Relaxed structures: Fm-3m SrO(100) on R-3m LiCoO2(0001)

6 cells of SrO(100) on 12 of LiCoO2(0001), with [03-1] along [11-20]; the film is strained by +4.9% and −2.1% in the plane and −0.4% along its normal. The learned potential PET-MAD placed the film on the substrate, for up to three pairs of terminations. DFT then relaxed up to 6 Å on each side of the interface, with the rest of the substrate held and the rest of the film rigid, and the same atoms of each slab alone.

The interface (48 Co, 48 Li, 138 O and 42 Sr atoms), relaxed in r2SCAN+rVV10:
276
Lattice="4.2046 -7.2826 0 9.8107 2.4275 0 0 0 48" pbc="T T F"
Li 5.563 -6.499 6.558
Li 4.161 -4.071 6.558
Li 9.767 -4.071 6.558
Li 2.76 -1.644 6.558
Li 8.366 -1.644 6.558
Li 6.964 0.784 6.558
O 5.588 -4.867 7.439
O 11.194 -4.867 7.439
O 4.187 -2.439 7.439
O 9.793 -2.439 7.439
O 2.785 -0.012 7.439
O 8.391 -0.012 7.439
O 4.217 -7.276 7.5
O 2.815 -4.849 7.5
O 8.421 -4.849 7.5
O 1.414 -2.421 7.5
O 7.02 -2.421 7.5
O 5.618 0.006 7.5
Co 4.197 -5.669 8.505
Co 7.016 -5.661 8.456
Co 9.803 -5.669 8.505
Co 2.795 -3.242 8.505
Co 5.615 -3.233 8.456
Co 8.402 -3.242 8.505
Co 11.221 -3.233 8.456
Co 1.394 -0.814 8.505
Co 4.213 -0.806 8.456
Co 7 -0.814 8.505
Co 9.819 -0.806 8.456
Co 8.418 1.622 8.456
O 5.621 -6.466 9.503
O 6.992 -4.055 9.488
O 12.598 -4.055 9.488
O 4.22 -4.038 9.503
O 9.826 -4.038 9.503
O 2.818 -1.611 9.503
O 5.591 -1.627 9.488
O 8.424 -1.611 9.503
O 11.197 -1.627 9.488
O 4.189 0.8 9.488
O 7.023 0.817 9.503
O 9.795 0.8 9.488
Li 2.807 -4.854 10.802
Li 5.608 -4.857 10.794
Li 8.413 -4.854 10.802
Li 11.214 -4.857 10.794
Li 1.406 -2.426 10.802
Li 4.207 -2.43 10.794
Li 7.012 -2.426 10.802
Li 9.813 -2.43 10.794
Li 0.004 0.001 10.802
Li 2.805 -0.002 10.794
Li 5.61 0.001 10.802
Li 8.411 -0.002 10.794
O 4.205 -5.664 12.106
O 7.008 -5.664 12.106
O 9.811 -5.664 12.106
O 2.803 -3.237 12.106
O 5.606 -3.237 12.106
O 8.409 -3.237 12.106
O 11.212 -3.237 12.106
O 1.402 -0.809 12.106
O 4.205 -0.809 12.106
O 7.008 -0.809 12.106
O 9.811 -0.809 12.106
O 8.409 1.618 12.106
Co 5.606 -6.473 13.127
Co 4.205 -4.046 13.127
Co 7.008 -4.046 13.127
Co 9.811 -4.046 13.127
Co 12.614 -4.046 13.127
Co 2.803 -1.618 13.127
Co 5.606 -1.618 13.127
Co 8.409 -1.618 13.127
Co 11.212 -1.618 13.127
Co 4.205 0.809 13.127
Co 7.008 0.809 13.127
Co 9.811 0.809 13.127
O 2.803 -4.855 14.148
O 5.606 -4.855 14.148
O 8.409 -4.855 14.148
O 11.212 -4.855 14.148
O 1.402 -2.428 14.148
O 4.205 -2.427 14.148
O 7.008 -2.427 14.148
O 9.811 -2.427 14.148
O 0 0 14.148
O 2.803 0 14.148
O 5.606 0 14.148
O 8.409 0 14.148
Li 4.205 -5.664 15.437
Li 7.008 -5.664 15.437
Li 9.811 -5.664 15.437
Li 2.803 -3.237 15.437
Li 5.606 -3.237 15.437
Li 8.409 -3.237 15.437
Li 11.212 -3.237 15.437
Li 1.402 -0.809 15.437
Li 4.205 -0.809 15.437
Li 7.008 -0.809 15.437
Li 9.811 -0.809 15.437
Li 8.409 1.618 15.437
O 5.606 -6.473 16.726
O 4.205 -4.046 16.726
O 7.008 -4.046 16.726
O 9.811 -4.046 16.726
O 12.614 -4.046 16.726
O 2.803 -1.618 16.726
O 5.606 -1.618 16.726
O 8.409 -1.618 16.726
O 11.212 -1.618 16.726
O 4.205 0.809 16.726
O 7.008 0.809 16.726
O 9.811 0.809 16.726
Co 2.803 -4.855 17.747
Co 5.606 -4.855 17.747
Co 8.409 -4.855 17.747
Co 11.212 -4.855 17.747
Co 1.402 -2.428 17.747
Co 4.205 -2.427 17.747
Co 7.008 -2.427 17.747
Co 9.811 -2.427 17.747
Co 0 0 17.747
Co 2.803 0 17.747
Co 5.606 0 17.747
Co 8.409 0 17.747
O 4.205 -5.664 18.768
O 7.008 -5.664 18.768
O 9.811 -5.664 18.768
O 2.803 -3.237 18.768
O 5.606 -3.237 18.768
O 8.409 -3.237 18.768
O 11.212 -3.237 18.768
O 1.402 -0.809 18.768
O 4.205 -0.809 18.768
O 7.008 -0.809 18.768
O 9.811 -0.809 18.768
O 8.409 1.618 18.768
Li 8.41 -1.626 20.041
Li 9.814 0.813 20.048
Li 5.604 -6.471 20.073
Li 9.806 -4.053 20.067
Li 4.201 -4.045 20.069
Li 7.012 -4.048 20.062
Li 12.609 -4.045 20.069
Li 2.805 -1.609 20.073
Li 5.599 -1.615 20.055
Li 11.223 -1.624 20.06
Li 4.196 0.812 20.07
Li 7.005 0.811 20.052
O 7.024 -2.451 21.328
O 9.823 -2.449 21.347
O 5.587 0.004 21.339
O 8.436 0.002 21.305
O 4.21 -7.271 21.374
O 5.571 -4.86 21.361
O 8.398 -4.854 21.373
O 11.197 -4.864 21.363
O 1.426 -2.419 21.354
O 4.194 -2.403 21.371
O 12.598 -2.422 21.39
O 2.795 0.003 21.385
Co 7.028 -0.816 22.329
Co 9.822 -0.812 22.313
Co 4.194 -5.666 22.402
Co 9.798 -5.686 22.38
Co 6.979 -5.649 22.388
Co 11.199 -3.251 22.395
Co 2.801 -3.221 22.4
Co 5.612 -3.224 22.361
Co 8.41 -3.229 22.376
Co 1.39 -0.808 22.394
Co 4.215 -0.787 22.394
Co 8.411 1.593 22.366
O 5.671 -1.594 23.324
O 7.019 0.746 23.304
O 5.568 -6.447 23.375
O 9.821 -4.072 23.433
O 12.576 -4.1 23.434
O 4.213 -4.007 23.44
O 6.968 -4.023 23.355
O 8.437 -1.598 23.358
O 11.211 -1.621 23.415
O 9.805 0.788 23.369
O 2.828 -1.615 23.451
O 4.162 0.841 23.469
Li 11.076 -5.209 24.43
Li 2.871 -4.937 24.404
Li 8.303 -4.473 24.449
Li 4.454 -2.257 24.412
Li 2.478 -0.047 24.446
Li 9.87 -0.75 24.476
Sr 7.303 -1.377 25.717
Sr 5.574 -4.639 25.913
Sr 9.322 1.963 25.947
O 3.062 -5.086 26.206
O 8.021 -4.047 26.194
O 4.895 -1.989 26.178
O 9.777 -0.695 26.24
O 2.026 0.05 26.215
O 6.829 1.557 26.19
Sr 10.392 -3.235 26.26
Sr 2.436 -2.532 26.267
Sr 4.506 0.638 26.251
O 5.545 -4.573 28.633
O 7.374 -1.313 28.64
O 9.293 1.944 28.626
Sr 3.111 -5.176 28.68
Sr 7.96 -3.922 28.666
O 10.428 -3.299 28.685
O 2.482 -2.529 28.68
Sr 4.986 -1.975 28.672
Sr 9.785 -0.674 28.694
Sr 1.919 0.126 28.689
O 4.404 0.69 28.676
Sr 6.867 1.31 28.666
O 3.085 -5.156 31.23
Sr 5.537 -4.549 31.23
O 7.99 -3.942 31.23
Sr 10.443 -3.335 31.23
Sr 2.501 -2.526 31.23
O 4.953 -1.919 31.23
Sr 7.406 -1.313 31.23
O 9.859 -0.706 31.23
O 1.917 0.103 31.23
Sr 4.37 0.71 31.23
O 6.822 1.317 31.23
Sr 9.275 1.924 31.23
Sr 3.085 -5.156 33.794
O 5.537 -4.549 33.794
Sr 7.99 -3.942 33.794
O 10.443 -3.335 33.794
O 2.501 -2.526 33.794
Sr 4.953 -1.919 33.794
O 7.406 -1.313 33.794
Sr 9.859 -0.706 33.794
Sr 1.917 0.103 33.794
O 4.37 0.71 33.794
Sr 6.822 1.317 33.794
O 9.275 1.924 33.794
O 3.085 -5.156 36.358
Sr 5.537 -4.549 36.358
O 7.99 -3.942 36.358
Sr 10.443 -3.335 36.358
Sr 2.501 -2.526 36.358
O 4.953 -1.919 36.358
Sr 7.406 -1.313 36.358
O 9.859 -0.706 36.358
O 1.917 0.103 36.358
Sr 4.37 0.71 36.358
O 6.822 1.317 36.358
Sr 9.275 1.924 36.358
Sr 3.084 -5.152 38.923
O 5.537 -4.553 38.926
Sr 7.989 -3.938 38.923
O 10.443 -3.339 38.926
O 2.501 -2.53 38.926
Sr 4.953 -1.915 38.923
O 7.406 -1.316 38.926
Sr 9.858 -0.702 38.923
Sr 1.916 0.108 38.923
O 4.369 0.707 38.926
Sr 6.821 1.321 38.923
O 9.275 1.921 38.926
O 3.087 -5.169 41.389
O 7.992 -3.955 41.389
O 4.956 -1.932 41.389
O 9.861 -0.719 41.389
O 1.919 0.091 41.389
O 6.824 1.304 41.389
Sr 5.536 -4.548 41.455
Sr 10.442 -3.334 41.455
Sr 2.5 -2.525 41.455
Sr 7.405 -1.311 41.455
Sr 4.369 0.712 41.455
Sr 9.274 1.926 41.455

The strained slab of Fm-3m SrO(100) alone (42 O and 42 Sr atoms), relaxed in r2SCAN+rVV10:
84
Lattice="4.2046 -7.2826 0 9.8107 2.4275 0 0 0 28.8" pbc="T T F"
O 3.088 -5.181 6.812
Sr 5.535 -4.548 6.757
O 7.993 -3.968 6.812
Sr 10.439 -3.334 6.757
Sr 2.498 -2.524 6.756
O 4.956 -1.944 6.812
Sr 7.403 -1.309 6.756
O 9.862 -0.73 6.812
O 1.92 0.079 6.812
Sr 4.366 0.713 6.757
O 6.826 1.293 6.812
Sr 9.272 1.928 6.757
Sr 3.083 -5.158 9.281
O 5.536 -4.554 9.256
Sr 7.988 -3.944 9.282
O 10.441 -3.341 9.256
O 2.499 -2.531 9.255
Sr 4.951 -1.921 9.281
O 7.405 -1.317 9.255
Sr 9.857 -0.707 9.281
Sr 1.915 0.101 9.282
O 4.368 0.705 9.255
Sr 6.82 1.315 9.282
O 9.274 1.919 9.255
O 3.083 -5.159 11.838
Sr 5.536 -4.552 11.838
O 7.989 -3.945 11.838
Sr 10.441 -3.338 11.838
Sr 2.499 -2.529 11.838
O 4.952 -1.922 11.838
Sr 7.405 -1.315 11.838
O 9.857 -0.708 11.838
O 1.915 0.101 11.838
Sr 4.368 0.708 11.838
O 6.821 1.315 11.838
Sr 9.273 1.922 11.838
Sr 3.083 -5.159 14.402
O 5.536 -4.552 14.402
Sr 7.989 -3.945 14.402
O 10.441 -3.338 14.402
O 2.499 -2.529 14.402
Sr 4.952 -1.922 14.402
O 7.405 -1.315 14.402
Sr 9.857 -0.708 14.402
Sr 1.915 0.101 14.402
O 4.368 0.708 14.402
Sr 6.821 1.315 14.402
O 9.273 1.922 14.402
O 3.083 -5.159 16.966
Sr 5.536 -4.552 16.966
O 7.989 -3.945 16.966
Sr 10.441 -3.338 16.966
Sr 2.499 -2.529 16.966
O 4.952 -1.922 16.966
Sr 7.405 -1.315 16.966
O 9.857 -0.708 16.966
O 1.915 0.101 16.966
Sr 4.368 0.708 16.966
O 6.821 1.315 16.966
Sr 9.273 1.922 16.966
Sr 3.083 -5.155 19.531
O 5.536 -4.555 19.534
Sr 7.988 -3.941 19.531
O 10.441 -3.342 19.534
O 2.499 -2.532 19.534
Sr 4.951 -1.918 19.531
O 7.405 -1.319 19.534
Sr 9.857 -0.704 19.531
Sr 1.915 0.105 19.531
O 4.368 0.704 19.534
Sr 6.82 1.319 19.531
O 9.273 1.918 19.534
O 3.085 -5.172 21.998
O 7.991 -3.958 21.998
O 4.954 -1.935 21.998
O 9.859 -0.721 21.998
O 1.917 0.088 21.998
O 6.823 1.302 21.998
Sr 5.535 -4.55 22.063
Sr 10.44 -3.336 22.063
Sr 2.498 -2.527 22.063
Sr 7.404 -1.313 22.063
Sr 4.367 0.71 22.063
Sr 9.272 1.923 22.063
